Relaxed surfaces of Sc3Pt2In3 (P-62m)

Miller indices refer to the conventional cell with roughly a = 7.5 Å, c = 3.3 Å. A slab's termination, or an adsorbate's site, needn't be the most stable one. Unless it was free, the lattice is the bulk crystal's, which may come from another functional.

A (10-10) slab (12 In, 8 Pt and 12 Sc atoms), relaxed in r2SCAN:
32
Lattice="3.3552 0 0 0 14.9307 0 0 0 27.8304" pbc="T T F"
In 1.678 5.721 7.447
Sc 0 3.138 7.799
In 1.678 8.406 8.842
In 1.678 0.759 8.859
Pt 1.678 3.746 9.695
Pt 1.678 11.093 9.652
Sc 0 13.285 10.133
Sc 0 5.983 10.246
Sc 0 2.107 11.248
Sc 0 9.719 11.199
Pt 1.678 7.551 11.743
Pt 1.678 14.887 11.722
In 1.678 4.619 12.438
In 1.678 12.094 12.395
In 1.678 1.944 13.915
Sc 0 6.898 13.915
In 1.678 9.494 13.915
Sc 0 14.339 13.915
In 1.678 4.619 15.392
In 1.678 12.094 15.435
Pt 1.678 7.551 16.087
Pt 1.678 14.887 16.109
Sc 0 2.107 16.582
Sc 0 9.719 16.631
Sc 0 5.983 17.584
Sc 0 13.285 17.697
Pt 1.678 3.746 18.135
Pt 1.678 11.093 18.178
In 1.678 0.759 18.971
In 1.678 8.406 18.988
Sc 0 3.138 20.032
In 1.678 5.721 20.383

A (10-10) slab (6 In, 4 Pt and 6 Sc atoms), relaxed in r2SCAN with the first 6 atoms held:
16
Lattice="3.3552 0 0 0 7.4654 0 0 0 26.3203" pbc="T T F"
Sc 0 2.158 11.188
Pt 1.678 0 11.76
In 1.678 4.605 12.405
In 1.678 1.989 13.915
Sc 0 6.881 13.915
In 1.678 4.605 15.425
In 1.678 5.71 7.308
Sc 0 3.22 7.716
In 1.678 0.83 8.822
Pt 1.678 3.788 9.643
Sc 0 5.964 10.163
Pt 1.678 7.423 16.13
Sc 0 2.186 16.587
Sc 0 5.804 17.689
Pt 1.678 3.566 18.134
In 1.678 0.849 18.946

A (11-21) slab (15 In, 10 Pt and 15 Sc atoms), relaxed in r2SCAN with the first 13 atoms held:
40
Lattice="8.1847 0 0 -2.0292 7.9291 0 0 0 26.2108" pbc="T T F"
Sc 6.216 3.56 11.08
Sc 1.908 6.905 11.08
Pt 4.092 1.757 11.275
Pt 0.688 4.4 11.275
In 4.673 6.019 12.441
Sc 2.811 3.621 12.913
In 2.278 0.472 13.187
In -0.108 2.324 13.187
Sc 5.313 0.747 13.575
Sc -0.593 5.332 13.575
Pt 5.468 3.529 13.77
Pt 2.063 6.172 13.77
In 6.048 7.791 14.936
In 1.946 2.506 7.592
Sc 0.098 0.126 8.097
In 5.759 4.925 8.216
In 3.343 6.8 8.216
Sc 4.85 1.811 8.637
Sc 0.552 5.148 8.637
Pt 2.76 0.012 8.762
Pt -0.672 2.677 8.762
In 3.314 4.269 9.889
Sc 1.412 1.819 10.494
In 6.712 0.567 10.71
In -1.114 6.643 10.71
Sc 4.168 5.369 15.407
In 3.639 2.236 15.691
In 1.264 4.08 15.691
Sc 6.69 2.524 16.074
Sc 0.786 7.107 16.074
Pt 6.806 5.305 16.292
Pt 3.452 7.909 16.292
In 1.301 1.676 17.737
Sc 5.594 7.206 17.885
In 4.97 4.031 18.26
In 2.673 5.814 18.26
Sc 4.33 0.978 18.424
Sc -0.126 4.437 18.424
Pt 6.858 1.979 18.587
Pt 0.217 7.135 18.587

A (11-20) slab (9 In, 6 Pt and 9 Sc atoms), relaxed in r2SCAN with the first 8 atoms held:
24
Lattice="3.3552 0 0 0 12.9304 0 0 0 25.2262" pbc="T T F"
Pt 1.678 4.31 11.183
Pt 1.678 8.62 11.183
Sc 0 6.465 11.767
Sc 0 2.727 12.757
Sc 0 10.204 12.757
In 1.678 0 12.926
In 1.678 4.955 14.044
In 1.678 7.975 14.044
Pt 1.678 2.082 7.58
Pt 1.678 10.848 7.58
Sc 0 0 8.185
Sc 0 3.699 9.058
In 1.678 6.465 9.05
Sc 0 9.231 9.058
In 1.678 1.497 10.38
In 1.678 11.433 10.38
Pt 1.678 2.161 14.931
Pt 1.678 10.769 14.931
Sc 0 0 15.546
Sc 0 3.734 16.376
Sc 0 9.196 16.376
In 1.678 6.465 16.755
In 1.678 1.527 17.798
In 1.678 11.404 17.798

A (20-21) slab (30 In, 20 Pt and 30 Sc atoms), relaxed in r2SCAN with the first 26 atoms held:
80
Lattice="10.0379 0 0 4.4858 13.86 0 0 0 26.5396" pbc="T T F"
Sc 6.828 1.039 11.306
Pt 8.383 3.358 11.33
Sc 4.051 7.969 11.306
Pt 5.607 10.288 11.33
In 11.275 6.659 12.106
In 8.499 13.589 12.106
Sc 8.334 5.664 12.906
Pt 5.607 6.267 12.882
Sc 5.558 12.594 12.906
Pt 12.869 13.197 12.882
In 2.068 1.767 13.193
In 9.329 8.697 13.193
In 6.256 3.445 13.346
Sc 3.315 4.72 13.27
In 3.48 10.375 13.346
Sc 10.577 11.65 13.27
Sc 9.07 1.938 13.634
Sc 6.294 8.868 13.634
Pt 10.626 4.257 13.658
Pt 7.85 11.187 13.658
In 6.256 0.628 14.434
In 3.48 7.558 14.434
Pt 0.588 0.236 15.21
Sc 10.577 6.562 15.233
Pt 7.85 7.166 15.21
Sc 7.801 13.492 15.233
In 6.758 4.812 7.591
Sc 3.869 3.885 8.355
Pt 11.187 4.295 8.43
Sc 11.166 10.8 8.37
In 4.866 6.904 8.48
Pt 8.371 11.239 8.467
In 12.145 13.796 8.512
In 1.867 1.628 8.655
Sc 8.791 2.847 8.703
In 9.14 8.575 8.67
Sc 5.993 9.804 8.749
Sc 4.592 0.065 9.044
Pt 6.137 2.392 8.963
Sc 11.806 6.983 9.035
Pt 3.344 9.315 9.03
In 9.001 5.74 9.548
In 6.31 12.717 9.733
Pt 3.369 5.364 10.527
Pt 10.65 12.272 10.537
Sc 6.087 4.707 10.643
Sc 13.371 11.672 10.55
In 9.882 0.844 10.822
In 7.111 7.777 10.82
Sc 11.108 3.828 10.959
Sc 8.333 10.738 10.985
In 4.037 2.517 11.06
In 11.294 9.466 11.062
In 4.322 2.631 15.491
In 11.559 9.577 15.467
Sc 5.556 5.611 15.576
Sc 12.83 12.55 15.561
In 8.499 4.309 15.715
In 5.722 11.24 15.722
Sc 1.319 2.793 15.899
Pt 2.828 5.142 16.008
Sc 8.542 9.74 15.982
Pt 10.096 12.056 16.004
In 5.672 8.441 16.809
In 8.527 1.522 16.987
Sc 5.624 0.479 17.499
Sc 2.85 7.415 17.504
Pt 10.158 8.024 17.506
Pt 2.88 1.09 17.577
Sc 7.911 6.546 17.792
Sc 5.122 13.439 17.837
In 6.494 3.493 17.868
In 3.701 10.401 17.884
In 7.968 12.133 18.024
In 10.723 5.221 18.056
Pt 5.208 5.955 18.095
Pt 12.425 12.825 18.089
Sc 3.497 3.739 18.179
Sc 10.731 10.624 18.173
In 10.8 2.403 18.95

A (21-30) slab (15 In, 10 Pt and 15 Sc atoms), relaxed in r2SCAN with the first 13 atoms held:
40
Lattice="3.3552 0 0 0 19.7515 0 0 0 25.9212" pbc="T T F"
Sc 0 6.459 10.874
In 1.678 18.104 10.952
Sc 0 10.317 11.14
Pt 1.678 15.519 12.337
Sc 0 2.975 12.553
In 1.678 8.372 12.825
In 1.678 0.33 13.235
Pt 1.678 11.287 13.152
Sc 0 13.513 13.318
In 1.678 5.407 13.396
Sc 0 17.371 13.584
Pt 1.678 2.822 14.781
Sc 0 10.029 14.997
Pt 1.678 1.303 7.582
In 1.678 14.104 7.752
Sc 0 8.49 7.916
In 1.678 5.861 8.167
In 1.678 11.124 8.223
Pt 1.678 16.818 8.336
Sc 0 19.069 8.495
Sc 0 3.163 8.717
Pt 1.678 8.442 9.909
Sc 0 15.72 10.128
In 1.678 1.26 10.433
Pt 1.678 4.205 10.651
In 1.678 12.993 10.724
In 1.678 15.408 15.278
In 1.678 7.377 15.614
Pt 1.678 18.338 15.614
Sc 0 0.853 15.794
In 1.678 12.449 15.807
Sc 0 4.721 16.027
Pt 1.678 9.784 17.278
Sc 0 17.057 17.331
In 1.678 2.724 17.82
Pt 1.678 5.522 17.949
Sc 0 7.73 18.071
Sc 0 11.608 18.211
In 1.678 14.406 18.235
In 1.678 19.478 18.325

A (10-11) slab (12 In, 8 Pt and 12 Sc atoms), relaxed in r2SCAN with the first 13 atoms held:
32
Lattice="7.4654 0 0 3.7327 7.2839 0 0 0 26.3158" pbc="T T F"
Sc 5.307 4.864 11.188
In 1.744 0.773 11.421
Sc 9.04 3.966 11.654
In 10.326 6.716 12.116
Pt 7.465 6.144 12.413
Sc 4.317 1.545 12.91
Pt 3.733 4.231 13.406
In 6.594 3.659 13.703
Sc 5.307 6.409 14.166
In 1.744 2.318 14.399
Sc 9.04 5.511 14.632
In 6.594 0.978 15.094
Pt 3.733 0.405 15.391
Pt 3.873 1.047 7.628
In 6.667 0.648 7.89
Sc 5.205 3.27 8.325
In 5.565 6.466 8.312
Sc 1.714 2.346 8.715
In 2.769 5.203 9.062
Pt 7.423 4.54 9.398
Sc 8.032 7.241 9.913
Pt 3.736 2.707 10.468
In 6.624 2.15 10.786
Sc 4.324 3.113 15.829
Pt 3.735 5.803 16.469
In 6.617 5.239 16.767
Sc 1.599 0.732 17.122
In 9.186 3.822 17.458
Sc 9.025 7.077 17.537
In 6.633 2.418 18.026
Pt 3.841 2.081 18.165
Sc 4.392 4.593 18.656

A (21-31) slab (18 In, 12 Pt and 18 Sc atoms), relaxed in r2SCAN with the first 19 atoms held:
48
Lattice="8.1847 0 0 -0.6538 10.0166 0 0 0 26.6843" pbc="T T F"
Pt 4.092 1.391 11.333
In 4.673 5.809 11.401
In 0.249 8.302 11.53
Sc 3.284 8.665 11.837
Sc 2.811 3.605 12.455
Sc 7.591 5.426 12.67
Pt 2.063 6.288 12.65
In -0.108 2.416 13.044
Pt 5.468 3.728 13.309
In 6.048 8.146 13.376
In 2.278 0.623 13.506
Sc 5.313 0.986 13.812
Sc 4.187 5.942 14.431
Sc 0.782 7.764 14.646
Pt 3.438 8.626 14.625
In 1.268 4.754 15.02
Pt 6.843 6.066 15.284
In 8.077 0.467 15.351
In 3.654 2.96 15.481
In 1.967 1.061 7.567
In 5.793 3.605 7.685
Sc 0.528 3.703 8.051
Pt 7.507 1.501 8.691
Sc -0.515 8.898 8.658
Sc 4.814 0.788 8.777
In 4.709 7.837 9.098
In 3.341 3.514 9.313
In 7.053 5.953 9.332
Pt 2.121 9.036 9.341
Sc 1.92 6.336 9.935
Sc 1.403 1.23 10.561
Sc 6.239 3.05 10.744
Pt 0.703 3.975 10.652
In 6.699 0.057 11.093
Sc 6.711 3.338 15.785
Sc 5.598 8.249 16.44
Sc 2.824 0.15 16.54
Pt 5.543 0.911 16.611
In 2.634 7.113 17.097
Pt 0.085 8.466 17.263
In 4.905 5.275 17.503
Sc -0.177 5.826 17.637
In 1.365 3.002 17.69
Sc 7.678 0.634 18.316
Pt 6.884 3.403 18.344
Sc 4.343 2.372 18.43
Pt 2.364 0.709 18.962
In 4.047 9.301 18.97

A (30-31) slab (18 In, 12 Pt and 18 Sc atoms), relaxed in r2SCAN with the first 21 atoms held:
48
Lattice="7.4654 0 0 3.7327 11.963 0 0 0 26.3222" pbc="T T F"
Pt 3.733 0.247 11.076
In 1.744 4.234 11.076
Pt 3.733 8.222 11.076
Sc 9.04 9.943 11.502
In 6.594 7.874 11.619
Sc 4.317 5.646 11.983
In 6.594 3.418 12.347
Sc 1.574 1.349 12.464
Pt 3.733 3.07 12.89
In 9.209 7.057 12.89
Pt 3.733 11.045 12.89
Sc 5.307 0.803 13.315
In 6.594 10.697 13.432
Sc 4.317 8.469 13.796
In 6.594 6.241 14.16
Sc 1.574 4.172 14.277
Pt 7.465 1.905 14.703
Pt 3.733 5.893 14.703
In 9.209 9.88 14.703
Sc 5.307 3.626 15.129
In 2.861 1.557 15.246
In 5.427 10.585 7.603
Sc 8.023 11.714 8.575
In 10.307 9.686 8.663
Sc 5.238 7.682 8.924
In 1.805 1.425 9.177
Pt 7.459 9.265 9.226
Pt 3.872 5.387 9.463
In 6.642 5.096 9.77
Sc 9.101 7.042 9.769
Sc 4.33 2.795 10.279
In 6.68 0.626 10.379
Sc 5.331 10.453 10.749
Sc 4.327 11.283 15.578
In 6.605 9.036 15.921
Sc 9.01 7.003 16.016
Pt 7.522 4.704 16.486
Pt 3.77 8.666 16.528
In 5.477 0.726 16.606
Sc 5.356 6.371 16.976
In 2.887 4.398 17.143
Sc 8.097 2.196 17.283
Sc 9.082 9.813 17.797
In 6.641 11.802 17.787
Pt 3.869 11.517 18.087
Pt 7.646 7.586 18.207
Sc 5.362 9.197 18.592
In 2.874 7.064 18.853
